Relaxed point defects in SrBi2O6 (P-31m)

Each is one defect in a periodic cell, named by the atoms that it adds and removes. Nearby atoms may have rearranged, and its site needn't be the most stable one. Unless it was free, the lattice is the bulk crystal's, which may come from another functional.

O in place of one Sr atom (Bi12O37Sr5, charge +1, atomic moments summing to 0.9 μB), loosely relaxed in r2SCAN:
54
Lattice="8.3569 4.8249 0 0 9.6497 0 0 0 10.7337" pbc="T T T"
Sr 5.58 9.647 0.017
O 7.775 6.643 0.713
O 7.323 12.571 1.436
O 1.917 3.061 1.509
O 4.841 4.784 1.468
O 2.218 9.625 1.486
O 7.719 9.598 1.467
O 4.585 11.385 1.474
O 1.836 6.514 1.617
O 4.581 7.815 1.556
Bi 0.181 3.264 2.627
Bi 5.626 12.8 2.615
Bi 5.427 6.327 2.724
Bi 0.014 6.446 2.681
Bi 2.761 8.047 2.725
Bi 2.876 11.203 2.676
O 6.721 7.706 3.584
O 1.047 1.75 3.779
O 3.871 3.031 3.822
O 6.371 4.8 3.77
O 0.713 4.819 3.889
O 3.796 6.606 3.949
O 1.008 7.88 3.883
O 3.522 9.62 3.942
O 6.606 11.374 3.851
Sr 2.727 4.759 5.422
Sr 8.352 4.832 5.383
Sr 5.589 9.624 5.376
O 4.804 4.806 6.815
O 7.643 9.658 6.831
O 4.496 11.438 6.832
O 7.31 12.701 6.845
O 1.74 6.58 6.883
O 7.291 6.61 6.914
O 4.489 7.878 6.93
O 1.96 9.647 6.992
O 1.651 2.921 7.09
Bi 5.561 3.215 8.021
Bi 5.493 6.391 8.059
Bi 2.73 7.996 8.125
Bi 8.193 8.096 8.091
Bi 2.855 11.178 8.084
Bi 8.323 11.283 8.052
O 6.508 11.344 9.127
O 3.764 3.008 9.22
O 0.637 4.806 9.248
O 6.169 4.804 9.226
O 6.471 7.874 9.233
O 3.784 6.584 9.273
O 1.025 7.759 9.295
O 3.502 9.616 9.287
O 0.865 1.922 9.711
O 0.154 1.121 10.607
Sr 2.751 4.844 10.689

O in place of one Sr atom (Bi12O37Sr5, charge -1, atomic moments summing to 0.8 μB), loosely relaxed in r2SCAN:
54
Lattice="8.3569 4.8249 0 0 9.6497 0 0 0 10.7337" pbc="T T T"
Sr 2.772 4.832 0.036
Sr 5.549 9.631 0.055
O 4.801 4.819 1.539
O 7.268 6.683 1.49
O 4.527 7.846 1.492
O 2.146 9.639 1.472
O 7.616 9.647 1.515
O 4.531 11.439 1.488
O 7.279 12.617 1.507
O 1.778 3.095 1.557
O 1.781 6.538 1.575
Bi 5.571 6.432 2.678
Bi 8.339 8.027 2.674
Bi 2.776 8.05 2.672
Bi 2.773 11.237 2.66
Bi 8.338 11.26 2.685
Bi 5.572 12.856 2.676
O 1.022 1.771 3.858
O 3.815 3.014 3.855
O 0.681 4.816 3.881
O 6.254 4.82 3.894
O 3.816 6.619 3.859
O 6.598 7.848 3.899
O 1.03 7.855 3.877
O 3.51 9.647 3.879
O 6.595 11.441 3.906
Sr 2.775 4.818 5.313
Sr 5.582 9.647 5.315
Sr 8.347 14.463 5.313
O 4.481 7.877 6.8
O 4.494 11.414 6.823
O 1.765 3.052 6.854
O 1.752 6.586 6.853
O 7.346 6.576 6.9
O 1.993 9.641 6.886
O 7.651 9.647 6.895
O 7.352 12.722 6.946
O 4.894 4.81 6.963
Bi 2.748 1.594 8.05
Bi 5.549 6.539 7.98
Bi 2.747 8.036 8.045
Bi 5.552 12.749 8.021
Bi 0.034 3.216 8.077
Bi 0.034 6.414 8.096
O 3.596 9.638 9.132
O 3.83 3.039 9.209
O 3.842 6.592 9.189
O 6.566 7.943 9.159
O 6.578 11.349 9.201
O 1.075 1.85 9.257
O 0.741 4.807 9.259
O 1.109 7.738 9.291
O 6.235 4.835 9.357
O 7.401 4.839 9.989

O in place of one Bi atom (Bi11O37Sr6, charge +1, atomic moments summing to 1.7 μB), loosely relaxed in r2SCAN:
54
Lattice="8.3569 4.8249 0 0 9.6497 0 0 0 10.7337" pbc="T T T"
Sr 5.516 9.684 0.006
O 7.642 9.708 1.23
O 1.773 6.819 1.276
O 7.242 12.768 1.432
O 4.776 4.75 1.487
O 4.536 7.86 1.561
O 4.288 11.487 1.593
O 7.335 6.775 1.712
O 1.966 9.775 1.656
O 1.89 3.806 2.162
Bi 8.332 11.191 2.342
Bi 5.363 6.311 2.686
O 7.736 7.676 2.69
Bi 2.706 8.076 2.678
Bi 5.561 12.78 2.69
Bi 2.714 1.622 3.017
O 1.482 4.552 3.176
O 6.762 7.772 3.673
O 6.659 11.284 3.703
O 6.279 4.82 3.817
O 0.949 7.615 3.772
O 3.714 6.585 3.879
O 3.533 9.54 3.934
O 1.086 1.759 4.129
O 4.001 2.955 4.086
Sr 0.006 9.584 5.359
Sr 5.566 9.774 5.415
Sr 2.837 4.764 5.468
O 1.764 6.627 6.818
O 7.669 9.637 6.817
O 7.286 12.656 6.831
O 1.788 3.055 6.931
O 4.874 4.827 6.892
O 7.345 6.61 6.855
O 4.584 7.892 6.861
O 2.072 9.675 6.874
O 4.542 11.442 6.936
Bi 0.007 3.22 8.046
Bi 0.003 6.434 7.999
Bi 5.598 6.449 8.045
Bi 2.801 8.049 8.001
Bi 2.788 1.612 8.096
Bi 5.586 3.228 8.094
O 0.751 4.845 9.164
O 6.336 4.852 9.237
O 3.829 6.625 9.195
O 1.035 7.865 9.158
O 6.614 7.877 9.237
O 6.627 11.429 9.221
O 1.036 1.82 9.275
O 3.836 3.04 9.278
O 3.456 9.632 9.266
Sr 2.762 4.901 10.626
Sr 0.107 9.588 10.683

O in place of one Bi atom (Bi11O37Sr6, charge +3, atomic moments summing to 1.6 μB), loosely relaxed in r2SCAN:
54
Lattice="8.3569 4.8249 0 0 9.6497 0 0 0 10.7337" pbc="T T T"
O 7.807 9.633 1.111
O 1.833 6.826 1.326
O 7.324 12.71 1.379
O 4.781 4.741 1.451
O 4.349 11.47 1.531
O 4.561 7.924 1.644
O 7.36 6.811 1.747
O 1.875 9.851 1.772
O 1.836 3.785 2.163
Bi 0.063 6.41 2.38
Bi 5.618 12.767 2.598
Bi 5.324 6.286 2.686
O 7.73 7.679 2.713
Bi 2.728 8.135 2.759
Bi 2.792 1.677 2.972
O 1.482 4.52 3.157
O 6.687 11.171 3.584
O 6.349 4.8 3.73
O 6.788 7.77 3.673
O 0.969 7.676 3.825
O 3.703 6.593 3.908
O 4.038 3.008 4.026
O 3.521 9.642 3.982
O 1.125 1.954 4.276
Sr 2.843 4.783 5.537
Sr 5.587 9.769 5.491
Sr 8.296 14.365 5.466
O 1.736 6.602 6.835
O 7.316 6.616 6.843
O 7.688 9.626 6.824
O 2.045 9.664 6.847
O 7.24 12.592 6.827
O 1.738 3.011 6.866
O 4.883 4.815 6.884
O 4.563 7.885 6.857
O 4.517 11.442 6.919
Bi 5.582 6.439 8.045
Bi 2.775 8.038 7.987
Bi 8.332 8.031 8.048
Bi 8.337 11.242 8.027
Bi 2.766 1.597 8.069
Bi 5.562 3.213 8.105
O 0.681 4.826 9.242
O 6.32 4.836 9.237
O 3.823 6.645 9.204
O 1.022 7.843 9.172
O 6.598 7.854 9.248
O 6.602 11.413 9.244
O 1.036 1.843 9.267
O 3.803 3.025 9.261
O 3.377 9.622 9.269
Sr 2.789 4.895 10.552
Sr 0.116 9.608 10.6
Sr 5.446 9.655 10.629

O in place of one Bi atom (Bi11O37Sr6, charge -1), loosely relaxed in r2SCAN:
54
Lattice="8.3569 4.8249 0 0 9.6497 0 0 0 10.7337" pbc="T T T"
Sr 2.857 4.875 0.076
Sr 5.507 9.719 0.069
Sr 8.355 14.406 0.075
O 1.355 3.003 1.316
O 7.485 6.972 1.333
O 7.871 9.298 1.325
O 5.16 4.972 1.416
O 4.26 11.651 1.414
O 7.281 12.348 1.406
O 1.734 6.618 1.495
O 4.585 7.89 1.51
O 2.06 9.683 1.498
O 8.351 8.055 1.876
Bi 5.568 3.222 2.621
Bi 2.799 8.059 2.664
Bi 2.641 1.654 2.806
Bi 0.041 6.328 2.81
Bi 5.665 6.544 2.811
O 3.793 3.202 3.765
O 6.432 4.767 3.764
O 3.75 6.525 3.771
O 0.989 7.981 3.778
O 3.614 9.661 3.784
O 6.484 11.359 3.775
O 1.106 1.777 4.026
O 0.707 4.928 4.016
O 6.53 7.763 4.088
Sr 0.011 0.115 5.333
Sr 2.698 4.819 5.338
Sr 5.641 9.599 5.333
O 4.851 4.857 6.875
O 1.75 6.634 6.904
O 4.54 7.883 6.906
O 2.064 9.667 6.905
O 4.527 11.446 6.877
O 7.34 12.705 6.876
O 1.751 3.086 6.967
O 7.349 6.624 6.974
O 7.624 9.647 6.961
Bi 5.574 3.235 8.029
Bi 2.781 1.627 8.079
Bi 5.566 6.455 8.082
Bi 2.79 8.06 8.068
Bi 8.353 11.277 8.076
Bi 0.005 3.235 8.156
O 3.827 3.072 9.234
O 6.302 4.832 9.236
O 3.799 6.611 9.25
O 1.028 7.899 9.244
O 3.528 9.666 9.247
O 6.584 11.453 9.234
O 1.028 1.752 9.281
O 0.764 4.871 9.282
O 6.559 7.916 9.274

O in place of one Bi atom (Bi11O37Sr6, charge -3), loosely relaxed in r2SCAN:
54
Lattice="8.3569 4.8249 0 0 9.6497 0 0 0 10.7337" pbc="T T T"
Sr 0.052 0.083 0.095
Sr 2.706 4.708 0.115
Sr 5.558 9.654 0.085
O 7.606 9.858 1.19
O 7.277 6.588 1.27
O 1.923 2.95 1.413
O 4.535 7.854 1.416
O 4.803 4.831 1.517
O 1.84 6.525 1.534
O 2.036 9.553 1.546
O 4.591 11.374 1.623
O 7.388 12.83 1.597
Bi 5.757 6.502 2.523
Bi 8.294 11.129 2.549
Bi 2.649 1.645 2.734
Bi 5.551 3.25 2.697
Bi 2.846 7.994 2.686
O 8.158 8.213 3.593
O 6.326 4.898 3.83
O 4.046 6.649 3.837
O 3.652 9.596 3.766
O 3.837 3.086 3.915
O 1.153 7.527 3.928
O 6.745 8.066 3.904
O 6.631 11.545 3.905
O 0.275 4.648 4.056
O 1.287 1.462 4.189
Sr 2.767 4.889 5.203
Sr 0.011 9.482 5.209
Sr 5.544 9.77 5.278
O 4.791 4.825 6.844
O 7.324 6.581 6.815
O 4.525 7.891 6.827
O 2.051 9.632 6.844
O 1.783 3.132 6.851
O 1.727 6.617 6.874
O 7.576 9.691 6.869
O 4.537 11.447 6.857
O 7.312 12.697 6.886
Bi 2.758 1.624 7.984
Bi 5.55 3.235 8.044
Bi 5.557 6.449 7.99
Bi 2.782 8.046 8.046
Bi 8.339 8.051 7.966
Bi 8.333 11.267 8.077
O 0.993 1.775 9.127
O 6.57 7.919 9.122
O 3.793 3.036 9.197
O 0.734 4.809 9.167
O 6.306 4.851 9.174
O 3.806 6.585 9.182
O 1.017 7.881 9.231
O 3.494 9.686 9.192
O 6.561 11.45 9.226

O in place of one Bi atom (Bi11O37Sr6, charge +2, atomic moments summing to 2.6 μB), loosely relaxed in r2SCAN:
54
Lattice="8.3569 4.8249 0 0 9.6497 0 0 0 10.7337" pbc="T T T"
O 7.803 9.698 1.168
O 1.795 6.81 1.29
O 7.223 12.793 1.375
O 4.721 4.755 1.48
O 4.537 7.9 1.61
O 4.286 11.469 1.591
O 7.321 6.812 1.706
O 1.891 9.786 1.767
O 1.848 3.789 2.191
Bi 8.308 11.258 2.289
Bi 5.347 6.306 2.68
O 7.718 7.673 2.678
Bi 2.7 8.06 2.718
Bi 5.553 12.797 2.652
Bi 2.773 11.225 3.068
O 1.472 4.5 3.156
O 6.633 11.254 3.624
O 6.785 7.748 3.66
O 6.318 4.816 3.763
O 0.925 7.605 3.781
O 3.696 6.55 3.885
O 3.534 9.516 3.993
O 3.998 2.989 4.072
O 1.156 1.906 4.228
Sr 8.346 14.407 5.402
Sr 2.844 4.778 5.531
Sr 5.604 9.762 5.45
O 1.761 6.627 6.827
O 7.328 6.621 6.843
O 7.697 9.632 6.803
O 7.27 12.632 6.816
O 1.767 3.019 6.884
O 4.882 4.823 6.886
O 4.585 7.898 6.87
O 2.072 9.667 6.87
O 4.54 11.436 6.927
Bi 0.002 3.211 8.037
Bi 5.59 6.443 8.048
Bi 2.8 8.047 8.01
Bi 8.355 11.259 8.002
Bi 5.583 3.224 8.092
Bi 2.787 11.253 8.086
O 0.729 4.836 9.173
O 6.346 4.846 9.229
O 3.829 6.628 9.205
O 1.029 7.863 9.167
O 6.623 7.858 9.244
O 6.625 11.427 9.225
O 1.048 1.843 9.278
O 3.825 3.043 9.262
O 3.439 9.633 9.283
Sr 2.754 4.904 10.567
Sr 0.118 9.623 10.642
Sr 5.543 9.671 10.712

O in place of one Bi atom (Bi11O37Sr6, charge -2, atomic moments summing to 0.9 μB), loosely relaxed in r2SCAN:
54
Lattice="8.3569 4.8249 0 0 9.6497 0 0 0 10.7337" pbc="T T T"
Sr 0.029 0.092 0.064
Sr 2.693 4.719 0.078
Sr 5.609 9.648 0.064
O 7.655 9.833 1.244
O 7.286 6.591 1.326
O 1.88 2.969 1.395
O 4.778 4.81 1.523
O 4.562 7.909 1.478
O 1.861 6.529 1.553
O 1.993 9.565 1.577
O 4.584 11.342 1.62
O 7.368 12.827 1.576
Bi 5.729 6.456 2.52
Bi 8.309 11.171 2.537
Bi 2.641 1.674 2.688
Bi 5.545 3.219 2.69
Bi 2.842 8.015 2.701
O 8.185 8.238 3.461
O 6.312 4.867 3.838
O 3.831 3.058 3.909
O 4.067 6.692 3.867
O 1.119 7.527 3.924
O 6.838 8.053 3.907
O 3.489 9.649 3.859
O 6.642 11.491 3.878
O 0.351 4.598 4.027
O 1.187 1.637 4.154
Sr 2.8 4.866 5.243
Sr 0.012 9.507 5.246
Sr 5.518 9.759 5.289
O 1.793 3.107 6.847
O 4.804 4.818 6.847
O 7.316 6.584 6.798
O 4.524 7.892 6.836
O 7.583 9.681 6.843
O 1.742 6.617 6.866
O 2.045 9.633 6.862
O 4.537 11.44 6.864
O 7.31 12.689 6.87
Bi 2.767 1.616 8.009
Bi 5.56 3.228 8.046
Bi 5.556 6.444 7.992
Bi 8.346 8.047 7.952
Bi 8.339 11.26 8.05
Bi 2.787 8.041 8.055
O 0.994 1.779 9.132
O 6.588 7.897 9.124
O 3.809 3.028 9.209
O 0.729 4.808 9.15
O 6.308 4.849 9.172
O 3.81 6.584 9.192
O 1.02 7.869 9.222
O 3.499 9.67 9.208
O 6.58 11.443 9.215

Sr in place of one O atom (Bi12O35Sr7, charge +2), loosely relaxed in r2SCAN:
54
Lattice="8.3569 4.8249 0 0 9.6497 0 0 0 10.7337" pbc="T T T"
Sr 5.989 9.789 0.034
Sr 2.723 8.207 0.147
O 4.682 11.53 1.279
O 5.014 4.979 1.379
O 1.748 3.122 1.503
O 7.303 6.875 1.483
O 7.818 9.798 1.589
O 7.53 12.822 1.553
O 1.939 6.8 1.906
O 4.427 8.021 1.883
Bi 5.589 3.245 2.543
Bi 2.786 11.132 2.501
Bi 5.673 6.48 2.734
Bi 0.106 3.324 2.771
Bi 0.036 6.551 2.844
Bi 2.934 7.879 3.496
O 3.823 2.925 3.644
O 6.339 4.797 3.775
O 6.569 11.513 3.82
O 1.079 1.867 3.879
O 6.675 7.881 3.941
O 0.726 4.942 4.01
O 4.027 6.322 4.15
O 0.974 7.957 4.163
O 3.515 9.662 4.211
Sr 2.789 4.423 5.343
Sr 8.219 5.053 5.357
Sr 5.716 9.786 5.368
O 4.515 7.889 6.728
O 4.804 4.842 6.78
O 1.687 6.49 6.787
O 1.926 9.711 6.784
O 4.396 11.489 6.767
O 7.288 12.682 6.825
O 1.608 3.007 6.96
O 7.255 6.633 6.979
O 7.534 9.61 7.014
Bi 2.699 8.046 7.72
Bi 5.496 3.205 7.934
Bi 2.704 1.589 8.04
Bi 5.437 6.455 7.988
Bi 8.307 11.267 8.038
Bi 8.28 8.027 8.196
O 3.641 6.703 9.144
O 1.03 7.944 9.12
O 3.516 9.581 9.071
O 3.774 2.978 9.165
O 5.94 4.825 9.212
O 6.586 11.563 9.217
O 0.995 1.726 9.319
O 0.603 4.869 9.347
O 6.509 7.724 9.349
Sr 7.761 5.071 10.646
Sr 2.871 4.592 10.715

Sr in place of one O atom (Bi12O35Sr7, charge +4), loosely relaxed in r2SCAN:
54
Lattice="8.3569 4.8249 0 0 9.6497 0 0 0 10.7337" pbc="T T T"
Sr 2.791 8.17 0.048
O 7.337 6.703 1.445
O 7.445 12.64 1.436
O 1.821 2.86 1.502
O 4.949 4.859 1.451
O 7.849 9.666 1.46
O 4.519 11.382 1.572
O 1.93 6.718 1.773
O 4.429 7.946 1.846
Bi 5.697 12.889 2.616
Bi 0.065 3.216 2.671
Bi 0.049 6.423 2.726
Bi 5.687 6.423 2.706
Bi 2.905 1.773 2.923
Bi 2.908 7.789 3.362
O 6.462 4.803 3.753
O 6.633 11.427 3.8
O 1.084 1.771 3.897
O 3.994 3.159 3.912
O 0.812 4.814 3.854
O 6.704 7.842 3.881
O 3.486 9.687 3.943
O 0.974 7.908 4.023
O 4.069 6.367 4.161
Sr 5.729 9.735 5.407
Sr 2.733 4.641 5.507
Sr 8.203 4.947 5.454
O 4.861 4.873 6.748
O 1.646 6.591 6.719
O 4.527 7.882 6.671
O 2.017 9.754 6.68
O 4.43 11.488 6.764
O 7.283 12.678 6.799
O 1.636 3.05 6.96
O 7.283 6.652 6.974
O 7.569 9.645 7
Bi 2.724 8.087 7.662
Bi 5.505 3.236 7.915
Bi 2.722 1.611 8.015
Bi 5.459 6.485 7.979
Bi 8.321 11.305 8.034
Bi 8.294 8.052 8.191
O 3.547 9.594 9.026
O 3.623 6.692 9.068
O 1.049 8.013 9.064
O 3.829 2.93 9.195
O 5.904 4.861 9.224
O 6.642 11.677 9.247
O 1.015 1.749 9.3
O 0.631 4.906 9.327
O 6.489 7.815 9.312
Sr 7.845 4.921 10.504
Sr 2.847 4.556 10.655
Sr 5.931 9.88 10.668

Sr in place of one O atom (Bi12O35Sr7, charge +3, atomic moments summing to 0.8 μB), loosely relaxed in r2SCAN:
54
Lattice="8.3569 4.8249 0 0 9.6497 0 0 0 10.7337" pbc="T T T"
Sr 2.749 8.189 0.106
O 4.98 4.945 1.41
O 4.595 11.477 1.398
O 1.758 3.02 1.505
O 7.305 6.816 1.478
O 7.823 9.751 1.536
O 7.474 12.758 1.504
O 1.915 6.779 1.856
O 4.413 8.009 1.881
Bi 5.621 3.265 2.584
Bi 0.074 3.291 2.74
Bi 5.665 6.473 2.73
Bi 2.839 11.256 2.714
Bi 0.021 6.509 2.795
Bi 2.907 7.845 3.449
O 3.873 3.057 3.756
O 6.382 4.818 3.772
O 6.572 11.487 3.812
O 1.061 1.844 3.916
O 6.673 7.881 3.923
O 0.731 4.904 3.958
O 0.957 7.942 4.113
O 3.5 9.672 4.139
O 4.033 6.347 4.161
Sr 2.749 4.537 5.429
Sr 8.192 4.996 5.418
Sr 5.733 9.766 5.401
O 4.519 7.889 6.71
O 1.962 9.725 6.744
O 4.831 4.856 6.768
O 1.669 6.528 6.771
O 4.41 11.488 6.766
O 7.287 12.676 6.823
O 1.62 3.026 6.968
O 7.263 6.649 6.983
O 7.554 9.625 7.02
Bi 2.708 8.061 7.704
Bi 5.497 3.218 7.928
Bi 2.712 1.596 8.031
Bi 5.444 6.467 7.99
Bi 8.311 11.282 8.053
Bi 8.289 8.038 8.204
O 3.632 6.697 9.12
O 1.033 7.977 9.104
O 3.529 9.586 9.058
O 3.797 2.954 9.179
O 5.921 4.838 9.222
O 6.602 11.608 9.236
O 1.006 1.732 9.315
O 6.504 7.753 9.345
O 0.613 4.883 9.353
Sr 7.793 5.024 10.594
Sr 2.857 4.57 10.69
Sr 5.958 9.821 10.724

Sr in place of one Bi atom (Bi11O36Sr7, charge -3), loosely relaxed in r2SCAN:
54
Lattice="8.3569 4.8249 0 0 9.6497 0 0 0 10.7337" pbc="T T T"
Sr 2.761 4.805 0.11
Sr 8.355 4.853 0.11
Sr 5.602 9.635 0.113
O 2.007 2.947 1.366
O 7.122 6.432 1.38
O 1.735 6.668 1.426
O 4.508 7.814 1.423
O 2.127 9.637 1.42
O 7.591 9.919 1.365
O 4.723 4.765 1.598
O 4.655 11.355 1.596
O 7.338 12.83 1.593
Bi 2.793 8.042 2.618
Sr 0.003 3.219 2.689
Bi 5.556 6.427 2.686
Bi 0.001 6.452 2.68
Bi 2.793 11.249 2.678
Bi 5.575 12.863 2.743
O 3.7 6.533 3.772
O 1.022 8.009 3.761
O 3.643 9.591 3.762
O 3.851 2.992 3.93
O 6.229 4.815 3.939
O 6.627 11.49 3.937
O 1.236 1.602 3.991
O 0.776 5.099 3.993
O 6.35 7.766 4.003
Sr 0.001 0.032 5.25
Sr 2.762 4.816 5.255
Sr 5.597 9.634 5.251
O 1.768 3.061 6.887
O 4.828 4.826 6.883
O 1.76 6.609 6.88
O 7.336 6.595 6.89
O 4.545 7.877 6.878
O 2.056 9.643 6.877
O 7.617 9.644 6.884
O 4.548 11.416 6.882
O 7.341 12.709 6.885
Bi 2.784 1.607 8.047
Bi 0.006 3.217 8.049
Bi 5.565 6.435 8.048
Bi 8.353 11.257 8.047
Bi 5.574 12.866 8.041
Bi 2.793 8.043 8.056
O 1.019 1.766 9.21
O 3.819 3.046 9.218
O 0.744 4.826 9.211
O 6.302 4.824 9.219
O 3.805 6.586 9.214
O 1.021 7.881 9.21
O 6.599 7.88 9.211
O 3.532 9.656 9.214
O 6.592 11.426 9.215

Sr in place of one Bi atom (Bi11O36Sr7, charge -2, atomic moments summing to 0.8 μB), loosely relaxed in r2SCAN:
54
Lattice="8.3569 4.8249 0 0 9.6497 0 0 0 10.7337" pbc="T T T"
Sr 0.007 0.015 0.069
Sr 2.769 4.824 0.067
Sr 5.579 9.629 0.068
O 1.992 2.954 1.385
O 7.131 6.424 1.401
O 1.733 6.667 1.439
O 4.513 7.811 1.434
O 2.127 9.643 1.432
O 7.584 9.914 1.387
O 4.728 4.759 1.584
O 4.654 11.36 1.577
O 7.337 12.814 1.575
Bi 2.797 8.043 2.624
Bi 5.533 6.406 2.685
Bi 0.006 6.482 2.689
Sr 8.348 8.048 2.683
Bi 2.823 11.238 2.672
Bi 5.577 12.861 2.739
O 3.708 6.541 3.789
O 1.031 8.007 3.778
O 3.63 9.599 3.782
O 3.849 2.988 3.921
O 6.233 4.814 3.93
O 6.631 11.487 3.93
O 1.225 1.618 3.969
O 0.785 5.087 3.968
O 6.349 7.775 3.983
Sr 2.779 4.812 5.295
Sr 8.345 4.841 5.293
Sr 5.59 9.653 5.297
O 1.761 3.053 6.876
O 4.839 4.825 6.886
O 1.757 6.606 6.872
O 7.334 6.599 6.88
O 4.547 7.875 6.876
O 2.056 9.646 6.868
O 7.627 9.644 6.88
O 4.543 11.427 6.887
O 7.337 12.705 6.882
Bi 2.776 1.608 8.046
Bi 0.005 3.21 8.048
Bi 5.575 6.437 8.05
Bi 2.788 8.042 8.043
Bi 8.353 11.26 8.047
Bi 5.58 12.866 8.052
O 1.022 1.773 9.22
O 3.817 3.043 9.22
O 0.736 4.824 9.214
O 6.301 4.827 9.226
O 3.81 6.597 9.21
O 1.026 7.875 9.211
O 6.604 7.875 9.221
O 3.52 9.653 9.212
O 6.596 11.423 9.224

Bi in place of one O atom (Bi13O35Sr6, charge +1), loosely relaxed in r2SCAN:
54
Lattice="8.3569 4.8249 0 0 9.6497 0 0 0 10.7337" pbc="T T T"
Sr 5.866 9.77 0.014
Sr 2.777 4.449 0.055
Bi 2.731 7.99 0.259
O 4.951 4.893 1.339
O 4.625 7.914 1.306
O 4.697 11.556 1.306
O 1.857 6.389 1.381
O 1.665 2.937 1.489
O 7.32 6.672 1.503
O 7.721 9.675 1.535
O 7.61 12.822 1.506
Bi 5.67 12.896 2.526
Bi 5.552 6.467 2.609
Bi 0.028 3.213 2.734
Bi 0.097 6.445 2.685
Bi 2.863 11.208 2.708
Bi 2.828 8.193 3.396
O 3.894 3.099 3.69
O 6.301 4.843 3.742
O 6.621 11.442 3.717
O 6.532 7.92 3.793
O 1.004 1.843 3.945
O 0.754 4.848 3.89
O 3.947 6.519 3.995
O 0.907 7.716 4.172
O 3.509 9.744 4.558
Sr 2.82 4.657 5.273
Sr 8.193 4.936 5.305
Sr 5.774 9.774 5.32
O 1.739 6.521 6.84
O 4.555 7.87 6.817
O 4.509 11.464 6.797
O 1.719 3.07 6.897
O 4.784 4.877 6.877
O 7.28 6.624 6.944
O 1.85 9.722 6.858
O 7.33 12.698 6.856
O 7.609 9.646 6.959
Bi 2.724 8.09 7.758
Bi 2.764 1.617 7.988
Bi 5.546 3.224 7.973
Bi 5.506 6.468 8.068
Bi 8.351 8.038 8.099
Bi 8.346 11.268 8.067
O 3.513 9.584 9.096
O 3.834 2.963 9.172
O 6.096 4.837 9.235
O 1.073 7.937 9.175
O 6.627 11.553 9.233
O 1.07 1.803 9.266
O 0.656 4.846 9.296
O 3.62 6.778 9.31
O 6.6 7.786 9.306
Sr 8.004 5.043 10.631

Bi in place of one O atom (Bi13O35Sr6, charge +3), loosely relaxed in r2SCAN:
54
Lattice="8.3569 4.8249 0 0 9.6497 0 0 0 10.7337" pbc="T T T"
Bi 2.778 8.014 0.036
Sr 2.679 4.411 0.086
Sr 5.878 9.797 0.053
O 4.599 7.887 1.3
O 4.892 4.787 1.396
O 1.9 6.518 1.442
O 7.876 9.566 1.442
O 7.494 12.656 1.441
O 7.328 6.606 1.477
O 1.784 2.671 1.592
O 4.505 11.379 1.673
Bi 5.524 6.448 2.576
Bi 5.725 12.892 2.604
Bi 0.011 3.114 2.719
Bi 0.114 6.358 2.66
Bi 2.937 1.805 3.119
Bi 2.76 8.243 3.119
O 6.357 4.884 3.725
O 6.661 11.397 3.744
O 0.802 4.725 3.831
O 6.552 7.882 3.765
O 4.003 3.316 3.927
O 3.882 6.686 3.892
O 1.034 1.734 4.002
O 0.962 7.661 4.078
O 3.581 9.887 4.288
Sr 8.152 4.821 5.377
Sr 2.773 4.906 5.382
Sr 5.795 9.705 5.368
O 4.538 7.832 6.729
O 1.93 9.781 6.735
O 1.627 6.61 6.791
O 4.523 11.447 6.847
O 1.742 3.129 6.912
O 4.796 4.887 6.877
O 7.291 6.643 6.917
O 7.294 12.706 6.904
O 7.629 9.678 6.953
Bi 2.713 8.118 7.645
Bi 2.755 1.648 7.991
Bi 5.519 3.244 8.018
Bi 5.518 6.486 8.041
Bi 8.345 8.059 8.083
Bi 8.308 11.288 8.107
O 3.504 9.558 9.047
O 1.088 7.979 9.136
O 3.831 2.937 9.247
O 3.592 6.75 9.201
O 1.051 1.809 9.261
O 0.647 4.864 9.306
O 6.059 4.88 9.258
O 6.553 7.86 9.258
O 6.622 11.606 9.305
Sr 8.006 4.954 10.588

Bi in place of one O atom (Bi13O35Sr6, charge +5), loosely relaxed in r2SCAN:
54
Lattice="8.3569 4.8249 0 0 9.6497 0 0 0 10.7337" pbc="T T T"
Sr 5.861 9.886 0.005
O 7.83 9.659 1.435
O 1.791 2.838 1.497
O 4.916 4.844 1.5
O 7.335 6.697 1.454
O 7.392 12.656 1.459
O 1.9 6.737 1.599
O 4.378 7.909 1.648
O 4.509 11.412 1.613
Bi 0.052 3.224 2.666
Bi 0.014 6.426 2.68
Bi 5.676 6.422 2.687
Bi 5.67 12.892 2.686
Bi 2.875 1.779 2.929
Bi 2.885 7.817 3.21
O 0.852 4.845 3.786
O 6.421 4.834 3.801
O 6.643 7.907 3.825
O 6.653 11.44 3.847
O 1.059 1.799 3.923
O 0.98 7.909 3.925
O 3.486 9.663 3.884
O 3.973 3.122 3.978
O 4.03 6.439 4.097
Sr 8.205 4.943 5.447
Sr 5.696 9.733 5.408
Sr 2.727 4.689 5.483
O 2.032 9.786 6.684
O 1.602 6.597 6.772
O 4.529 7.835 6.75
O 4.753 4.905 6.908
O 4.463 11.473 6.86
O 7.3 12.768 6.941
O 1.648 3.081 6.967
O 7.269 6.642 7.011
O 7.543 9.666 7.021
Bi 2.698 8.1 7.623
Bi 2.711 1.645 8.041
Bi 5.486 3.256 8.022
Bi 5.485 6.496 8.076
Bi 8.281 11.296 8.099
Bi 8.296 8.066 8.186
O 3.519 9.548 9.06
O 1.097 8.03 9.154
O 1 1.747 9.294
O 3.818 2.895 9.285
O 0.648 4.907 9.334
O 5.849 4.89 9.348
O 3.543 6.828 9.293
O 6.496 7.848 9.347
O 6.645 11.696 9.34
Sr 7.856 4.933 10.572
Sr 2.833 4.561 10.729
Bi 2.712 8.222 10.692
